Relaxed structures: amorphous Si52Al25Zr23 oxide

A learned potential made each cell by melting and quenching, and DFT then relaxed it at 0 K.

A cell of the glass, with its volume free (Al8O64Si18Zr8), relaxed in r2SCAN+rVV10:
98
Lattice="11.0289 0 0 0 11.0289 0 0 0 11.0289" pbc="T T T"
O 0.872 3.683 0.007
Zr 8.948 0.305 0.142
O 4.777 3.186 0.142
Al 1.366 7.728 0.089
Si 3.882 6.022 0.316
O 5.53 6.123 0.256
Si 10.777 4.753 0.409
O 3.027 7.362 0.408
O 0.439 6.239 0.539
O 7.14 1.351 0.842
O 3.834 10.997 0.837
O 8.987 7.249 1.012
Si 2.519 1.053 1.152
Zr 6.636 7.527 1.202
O 3.473 4.947 1.464
O 0.717 8.567 1.469
O 5.252 8.862 1.547
Si 4.18 3.459 1.599
O 1.324 0.348 1.936
O 10.156 4.569 1.888
O 3.072 2.32 1.981
Si 4.469 10.115 2.204
O 8.204 10.57 2.244
Zr 10.622 7.114 2.397
Al 6.953 0.85 2.515
O 5.379 3.365 2.656
O 5.472 0.094 2.918
O 6.414 5.97 3.133
O 7.517 8.159 3.096
O 3.197 9.72 3.084
Zr 1.202 9.77 3.171
O 9.961 8.922 3.27
Si 8.471 9.5 3.443
O 7.814 1.756 3.65
Al 10.03 4.601 3.639
O 9.032 6.095 3.655
O 1.169 7.79 3.848
Al 5.826 4.444 3.916
O 0.408 5.543 3.987
Si 7.577 6.716 3.986
O 9.759 3.265 4.694
Si 8.181 2.714 4.841
O 7.241 4.009 4.837
O 7.905 9.895 4.916
O 0.515 10.408 4.917
O 4.5 4.648 4.954
Si 1.04 6.672 5.006
O 7.379 7.141 5.49
O 2.451 6.182 5.552
Al 6.96 8.77 5.923
Si 3.37 4.921 6
O 8.444 1.945 6.25
O 0.086 7.153 6.235
O 0.979 1.409 6.387
O 2.432 3.692 6.416
Si 0.467 10.855 6.452
O 5.337 8.789 6.575
Zr 10.283 2.699 6.971
O 10.048 0.078 7.153
O 6.191 0.922 7.22
O 10.327 4.614 7.164
Al 2.196 2.27 7.34
O 1.359 9.833 7.346
O 4.026 5.536 7.404
Zr 8.025 0.225 7.571
O 7.455 9.241 7.625
O 3.594 1.381 7.703
Zr 10.667 6.374 8.008
Si 5.108 1.742 8.072
Si 5.857 8.646 8.119
O 5.414 3.322 8.179
O 3.061 7.868 8.213
O 7.817 5.1 8.404
Si 2.987 6.266 8.447
O 1.466 5.765 8.489
O 0.909 2.509 8.614
O 9.124 2.677 8.615
O 5.929 7.083 8.555
Si 2.014 9.084 8.629
Zr 5.873 5.152 8.933
Si 8.509 3.976 9.344
O 9.446 7.34 9.293
O 5.291 9.557 9.285
O 7.993 0.39 9.5
O 0.921 8.241 9.505
O 2.694 10.16 9.575
O 5.233 1.158 9.665
O 3.7 5.552 9.769
Al 4.257 10.7 10.015
Si 0.781 2.269 10.226
O 9.679 4.718 10.235
O 7.208 3.602 10.253
Si 8.944 8.115 10.594
O 7.332 8.384 10.625
O 2.132 1.492 10.676
O 10.485 1.492 10.75
Al 6.17 2.272 10.744
O 9.663 9.545 10.853

A cell of the glass, with its volume free (Al10O67Si18Zr8), relaxed in r2SCAN+rVV10:
103
Lattice="11.1263 0 0 0 11.1263 0 0 0 11.1263" pbc="T T T"
O 4.153 1.281 0.209
Zr 0.2 2.793 0.318
Si 8.298 9.592 0.517
O 0.891 5.839 0.599
Si 11.04 10.568 0.64
Si 8.069 3.749 0.774
O 4.076 9.34 0.757
O 9.674 3.755 0.879
O 7.392 5.228 0.921
O 4.232 3.849 0.967
O 7.641 10.998 1.007
O 10.986 0.988 1.081
O 7.488 8.325 1.144
O 9.818 9.631 1.117
O 1.246 9.907 1.241
O 4.648 6.829 1.291
Al 4.192 11.122 1.316
O 1.242 3.508 1.768
O 7.418 2.77 1.898
Si 1.212 5.108 2.015
Al 4.169 5.189 2.017
Zr 6.808 6.712 2.029
Si 4.021 8.18 1.981
O 5.394 0.242 2.561
Zr 7.266 0.943 2.592
O 2.618 5.514 2.635
O 2.521 8.218 2.618
Si 1.874 9.725 2.698
O 3.164 10.717 2.75
O 0.013 5.395 3.093
O 5.051 8.588 3.149
O 5.406 5.456 3.293
O 8.009 6.414 3.568
O 8.8 0.598 3.8
O 0.924 10.108 3.924
Al 4.72 10.221 3.879
O 0.538 3.106 4.439
Si 11.059 4.6 4.488
O 6.305 10.366 4.686
O 9.418 4.349 4.826
O 6.38 1.859 4.949
Si 8.393 5.647 4.896
O 3.333 6.374 5.13
O 0.599 7.886 5.151
Si 9.275 0.291 5.296
Zr 5.131 5.888 5.272
Si 0.375 9.438 5.302
O 3.711 10.458 5.348
O 9.973 9.985 5.42
O 7.105 4.808 5.534
O 0.647 5.354 5.683
Al 1.718 6.696 5.692
Si 6.366 0.394 5.75
O 1.701 1.203 5.788
O 10.129 1.572 5.81
Si 0.501 2.23 5.792
O 9.047 6.637 5.946
O 6.097 7.44 6.044
Zr 7.606 2.946 6.174
O 7.945 0.536 6.287
O 1.188 9.847 6.692
Zr 2.944 0.149 6.893
O 5.429 0.292 7.094
O 0.479 3.188 7.134
O 4.576 4.961 7.319
O 2.275 7.212 7.317
O 6.111 2.968 7.373
Si 9.215 6.851 7.538
O 3.374 2.421 7.65
Si 6.489 7.823 7.573
O 9.853 8.287 7.743
O 7.173 9.358 7.745
O 8.819 3.094 7.964
Si 4.659 3.402 7.996
Al 1.462 8.658 8.022
O 9.912 10.945 7.994
Al 10.382 3.993 8.125
O 7.673 6.833 8.122
O 10.143 5.707 8.207
Al 3.488 6.143 8.208
O 5.093 7.593 8.41
Al 8.943 9.567 8.438
O 2.286 4.817 8.541
O 2.84 9.729 8.533
Al 6.357 10.833 8.516
O 1.134 1.226 8.576
Al 1.797 3.018 8.629
Si 10.89 0.519 9.037
O 7.448 0.95 8.957
Si 8.391 2.155 9.329
O 0.706 7.909 9.395
O 4.749 3.36 9.612
O 0.201 3.877 9.582
O 5.365 10.133 9.696
O 9.903 1.663 9.799
Zr 1.114 6.062 9.792
O 3.137 6.833 9.833
Zr 4.027 8.767 9.82
O 8.379 9.507 10.052
O 0.115 10.534 10.157
O 2.297 2.82 10.408
O 7.75 3.155 10.4
Si 3.86 2.823 10.917

A cell of the glass, with its volume free (Al8O64Si18Zr8), relaxed in r2SCAN+rVV10:
98
Lattice="11.0072 0 0 0 11.0072 0 0 0 11.0072" pbc="T T T"
Al 10.161 10.267 0.073
O 0.29 2.548 0.437
Si 7.413 3.292 0.358
O 10.378 8.559 0.425
Si 1.376 1.393 0.747
O 8.631 10.418 0.974
O 0.481 0.026 1.114
Zr 1.572 7.152 1.118
O 5.663 9.028 1.13
O 4.889 0.971 1.214
O 7.091 4.661 1.232
O 7.61 2.005 1.297
Zr 6.984 0.178 1.599
O 8.275 7.079 1.564
O 2.828 5.768 1.659
Si 9.758 7.763 1.693
O 10.857 6.595 1.928
O 1.95 8.777 2.1
O 2.187 1.345 2.193
Si 7.536 5.798 2.278
O 3.913 3.435 2.366
Al 6.002 8.285 2.621
Si 3.135 4.75 2.883
O 6.235 6.567 2.953
O 9.726 8.831 2.958
Zr 1.565 10.449 2.978
Zr 4.164 1.696 3.229
O 7.146 9.402 3.274
O 8.508 0.407 3.432
O 6.19 1.373 3.454
O 8.475 5.245 3.466
O 3.588 10.673 3.529
O 1.692 4.335 3.55
Si 8.652 9.789 3.701
O 4.709 8.332 3.834
O 4.011 5.413 4.033
Si 7.57 1.45 4.348
O 8.455 2.787 4.281
O 0.282 10.823 4.431
Al 4.96 6.694 4.57
Si 8.946 4.257 4.666
O 0.903 6.716 4.675
Si 3.962 9.552 4.698
Si 0.981 5.088 4.795
O 10.523 4.392 4.962
O 2.461 9.078 5.076
O 3.751 1.95 5.227
O 9.017 9.759 5.274
O 6.331 6.699 5.717
Si 10.503 10.292 5.714
O 7.203 1.026 5.823
O 9.007 7.085 5.849
O 4.958 10.148 5.775
O 8.109 4.683 6.014
O 1.958 5.094 6.117
O 3.977 7.202 6.063
Zr 1.976 7.397 6.244
Si 7.733 6.204 6.331
O 0.111 8.835 6.274
Al 5.973 0.201 6.723
Si 3.511 1.767 6.844
O 10.405 0.296 6.911
Si 10.046 7.768 6.877
O 2.41 0.556 7.173
O 4.872 4.976 7.337
Al 5.195 6.648 7.304
Al 3.185 4.676 7.352
O 4.885 1.284 7.63
O 0.018 6.676 7.568
O 2.922 3.01 7.671
O 7.363 6.568 7.909
O 6.844 10.307 7.914
O 9.159 8.482 8.029
O 2.203 8.668 8.247
O 2.675 6.177 8.252
Al 10.196 0.587 8.56
O 5.053 7.721 8.651
Zr 2.197 10.669 8.858
O 10.334 2.203 8.985
Si 8.232 7.507 8.969
Al 10.785 6.103 9.269
Si 2.451 7.397 9.261
Si 7.471 10.274 9.35
O 8.954 10.824 9.538
O 0.324 10.629 9.581
O 4.037 10.457 9.653
O 0.149 4.535 9.759
O 9.176 6.538 9.779
O 7.357 8.63 9.808
O 1.06 7.033 10.062
Si 10.391 3.214 10.215
Zr 5.066 8.848 10.224
Zr 4.765 1.406 10.354
O 6.113 2.902 10.421
O 6.421 10.964 10.401
O 2.486 1.255 10.521
O 3.278 7.831 10.605
O 8.853 3.552 10.659

A cell of the glass, with its volume free (Al8O64Si18Zr8), relaxed in r2SCAN+rVV10:
98
Lattice="11.236 0 0 0 11.236 0 0 0 11.236" pbc="T T T"
O 6.749 3.073 0.016
O 1.826 9 0.123
Si 10.337 2.472 0.232
O 1.666 4.686 0.173
Si 6.845 6.599 0.212
O 4.725 10.137 0.21
Al 9.125 5.58 0.293
O 9.914 4.081 0.368
O 3.359 6.602 0.402
Zr 3.955 8.44 0.817
O 9.377 1.374 0.882
O 6.066 7.757 1.012
Si 10.167 8.135 1.108
O 7.57 5.434 1.201
O 10.366 6.468 1.185
O 0.356 2.632 1.345
O 8.683 8.65 1.38
Al 6.862 3.771 1.535
Si 1.244 9.629 1.5
O 0.852 11.146 1.599
Zr 0.494 4.803 1.756
O 0.041 8.721 2.112
Zr 7.032 9.429 2.296
Al 8.654 1.329 2.446
O 2.603 9.246 2.365
O 7.481 0.051 2.485
Al 0.409 1.299 2.517
O 5.544 4.152 2.548
O 8.133 3.059 2.592
O 4.959 9.159 2.873
O 1.447 5.87 3.085
O 10.115 1.298 3.513
O 1.634 1.573 3.712
O 10.958 4.112 3.659
Si 3.585 9.405 3.677
O 9.05 6.359 4.013
O 7.758 8.749 3.958
Si 5.612 4.228 4.141
Zr 8.881 4.366 4.069
O 3.297 10.794 4.401
O 2.699 3.921 4.612
O 3.16 8.196 4.634
O 5.007 2.83 4.779
O 7.096 4.307 4.774
O 4.884 5.527 4.76
Si 2.18 0.629 4.904
Zr 1.167 5.044 4.886
Si 8.423 7.609 4.855
O 0.827 0.061 5.568
Zr 10.706 1.579 5.596
Si 3.617 2.98 5.557
O 7.215 7.006 5.769
O 9.57 8.244 5.843
O 9.487 3.81 5.93
O 2.995 1.567 5.978
Si 2.564 7.896 6.094
O 0.981 8.19 6.166
O 0.794 3.47 6.288
O 2.685 6.268 6.282
O 9.12 0.999 6.446
Al 4.329 5.583 6.351
O 10.771 6.063 6.525
Si 10.783 7.744 6.791
O 3.909 3.923 6.923
Si 9.745 4.869 7.14
O 3.602 8.597 7.107
Si 7.18 6.633 7.321
O 8.329 5.497 7.634
O 5.539 6.176 7.604
O 11.205 1.646 7.656
Si 0.598 3.118 7.903
O 7.501 7.902 8.21
O 10.592 4.166 8.324
O 10.624 8.16 8.34
Zr 9.297 1.262 8.5
Si 3.498 9.2 8.631
Al 3.575 3.617 8.688
O 1.926 3.166 8.758
O 4.597 10.381 8.835
O 7.673 2.363 8.887
O 1.938 9.43 8.852
O 9.187 10.631 8.998
O 5.019 2.944 9.241
Al 4.806 6.448 9.271
O 3.441 5.304 9.36
Zr 8.662 8.856 9.537
O 4.142 8.025 9.624
O 1.301 6.776 9.832
Al 0.793 8.446 9.771
Si 6.376 2.346 9.873
O 10.562 2.077 9.962
Si 5.611 10.529 10.133
O 6.109 0.79 10.23
O 6.916 9.559 10.229
O 5.954 5.88 10.365
Si 2.37 5.862 10.577
O 8.305 6.878 10.657
O 10.495 8.612 10.801

A cell of the glass, with its volume free (Al10O67Si18Zr8), relaxed in r2SCAN+rVV10:
103
Lattice="11.1694 0 0 0 11.1694 0 0 0 11.1694" pbc="T T T"
Al 1.907 7.149 0.026
O 9.08 2.905 0.138
O 2.046 1.429 0.255
O 2.729 5.7 0.584
Si 3.981 9.325 0.646
Si 8.042 1.832 0.699
Si 8.648 9.954 0.802
O 8.685 0.373 1.005
O 7.264 6.368 1.153
O 0.768 7.683 1.178
O 3.697 10.83 1.159
O 9.988 9.354 1.383
Si 2.293 0.404 1.476
O 7.435 9.129 1.507
O 1.171 10.406 1.453
O 4.887 4.852 1.615
Si 0.344 9.07 1.799
O 7.463 2.516 2.034
O 4.339 8.464 1.968
Al 3.184 5.096 2.19
Al 6.268 5.65 2.381
O 2.149 3.792 2.556
O 2.275 1.188 2.877
O 3.305 6.387 3.316
O 5.875 7.142 3.381
Si 4.269 7.642 3.373
O 0.307 8.911 3.422
Si 7.738 3.132 3.496
O 7.292 4.745 3.543
Si 2.007 2.622 3.641
Zr 7.205 8.921 3.695
O 6.353 10.604 3.732
O 9.293 3.376 3.933
O 9.214 7.504 4.08
O 9.05 9.974 4.349
Si 10.207 8.774 4.371
O 7.007 2.209 4.546
O 0.65 2.567 4.48
O 3.911 8.574 4.65
O 3.234 2.905 4.687
Zr 9.077 5.514 4.846
Al 6.285 0.688 4.921
O 11.07 5.516 4.964
Al 10.329 2.795 5.298
O 6.817 8.56 5.602
O 4.806 1.056 5.696
Si 4.13 2.463 5.927
O 10.818 9.13 5.854
O 2.14 6.492 6.041
O 7.263 0.115 6.312
O 10.14 1.34 6.297
O 5.067 3.774 6.291
O 9.418 4.02 6.34
Si 0.825 5.592 6.291
O 4.928 6.532 6.266
Zr 9.254 10.612 6.412
O 8.278 6.324 6.471
Zr 3.379 7.952 6.454
O 2.228 10.695 6.7
O 1.27 4.197 6.971
Al 0.837 9.78 7.033
Si 5.085 5.154 7.136
O 3.196 2.269 7.303
Zr 6.699 7.664 7.279
O 11.049 6.333 7.447
O 8.633 8.991 7.599
O 1.531 8.364 7.79
O 6.464 5.525 7.892
O 10.804 10.68 7.891
Si 7.053 0.296 7.954
Al 2.655 0.648 7.972
Al 2.575 3.799 8.015
Zr 8.579 4.816 8.041
O 4.695 8.391 7.968
Al 10.426 1.255 8.137
O 3.855 5.032 8.225
O 8.627 0.525 8.305
O 6.028 1.482 8.331
O 6.452 10.074 8.496
Si 0.551 7.289 8.58
O 10.045 2.823 8.759
O 1.163 1.455 8.887
O 7.52 3.441 8.926
Si 8.984 8.548 9.114
Al 4.825 9.777 9.104
O 3.677 11.023 9.071
O 7.854 7.337 9.248
O 10.513 8.119 9.301
Si 6.399 2.495 9.554
O 1.428 6.519 9.645
O 2.578 3.481 9.736
O 9.623 5.074 9.765
O 5.204 3.341 10.166
Si 10.041 3.572 10.2
Si 1.514 2.372 10.266
O 5.29 6.583 10.352
O 8.497 9.442 10.405
Zr 4.223 4.979 10.539
O 6.922 1.534 10.756
O 0.322 3.281 10.839
O 5.297 9.313 10.807
O 2.874 8.579 10.939
Zr 6.766 7.69 11.047

A cell of the glass, with its volume free (Al8O64Si18Zr8), relaxed in r2SCAN+rVV10:
98
Lattice="10.7708 0 0 0 10.7708 0 0 0 10.7708" pbc="T T T"
Si 3.887 5.68 0.018
Si 7.982 5.393 0.187
O 0.653 7.057 0.182
Zr 3.676 9.074 0.546
Si 7.129 9.789 0.518
O 5.558 9.528 0.558
O 5.512 2.255 0.742
O 6.827 6.21 0.952
Si 4.046 1.605 1.138
O 9.256 5.155 1.205
O 1.793 10.103 1.281
O 2.837 2.62 1.471
O 4.038 5.519 1.649
O 8.777 2.358 2.041
Zr 10.747 6.606 1.96
O 7.697 9.822 2.017
Al 6.843 2.428 2.082
O 0.756 4.724 2.129
Al 9.843 3.885 2.345
O 4.19 0.562 2.419
O 9.352 7.883 2.434
O 3.634 8.318 2.456
Al 1.822 3.402 2.645
Zr 5.774 5.783 2.564
O 10.393 0.005 2.673
O 6.491 4.032 2.659
Si 1.084 10.098 2.703
O 0.258 2.511 2.926
Si 9.794 1.463 3.078
Si 8.164 8.721 3.088
O 0.933 8.525 3.157
O 6.62 1.218 3.251
O 7.037 7.594 3.411
O 2.048 0.014 3.84
O 9.163 4.53 3.822
Si 3.667 0.26 3.89
Si 3.916 8.087 4.012
O 2.646 3.478 4.149
O 0.273 6.404 4.237
O 4.975 6.92 4.328
Al 7.555 0.599 4.513
O 9.138 1.376 4.537
O 8.327 9.656 4.469
Si 1.034 7.757 4.622
O 4.342 9.645 4.57
O 2.617 7.726 4.941
O 4.048 1.368 5.002
Al 6.796 7.223 5.129
Si 3.467 2.901 5.369
Zr 9.419 5.5 5.419
O 6.851 5.485 5.558
O 8.619 7.399 5.552
O 4.772 3.808 5.669
O 0.38 8.502 5.883
O 6.668 0.418 5.977
O 0.234 4.643 6.449
O 6.114 8.311 6.373
Si 5.682 4.826 6.518
Zr 9.287 9.213 6.491
O 2.598 2.658 6.722
Zr 5.126 10.3 6.698
O 4.759 6.065 7.06
O 3.241 0.179 7.349
O 8.769 4.919 7.462
Si 5.262 7.496 7.578
O 4.019 8.527 7.633
O 0.22 10.198 7.558
O 6.295 4.134 7.832
Zr 1.963 9.001 7.816
Si 10.301 4.407 7.861
O 8.57 0.162 8.033
Si 3.005 1.7 7.988
O 8.786 8.205 8.032
O 9.699 2.921 8.35
O 1.478 7.19 8.41
Al 7.905 3.652 8.46
O 5.983 10.391 8.482
Zr 10.382 0.975 8.708
O 4.282 2.287 8.718
O 6.98 2.118 8.781
O 6.329 7.371 8.771
Si 7.229 0.535 8.914
O 1.694 1.493 8.949
O 0.157 5.062 9.165
Si 7.863 7.654 9.23
Al 5.552 3.22 9.492
Si 1.209 6.198 9.67
O 2.203 9.531 9.659
O 8.564 6.323 9.773
O 4.923 4.721 10.071
O 7.577 4.009 10.207
O 2.417 5.283 10.213
O 7.917 8.677 10.448
Al 1.751 0.316 10.477
O 7.514 0.397 10.521
O 10.752 0.555 10.505
O 3.952 7.301 10.501
O 3.516 0.582 10.762
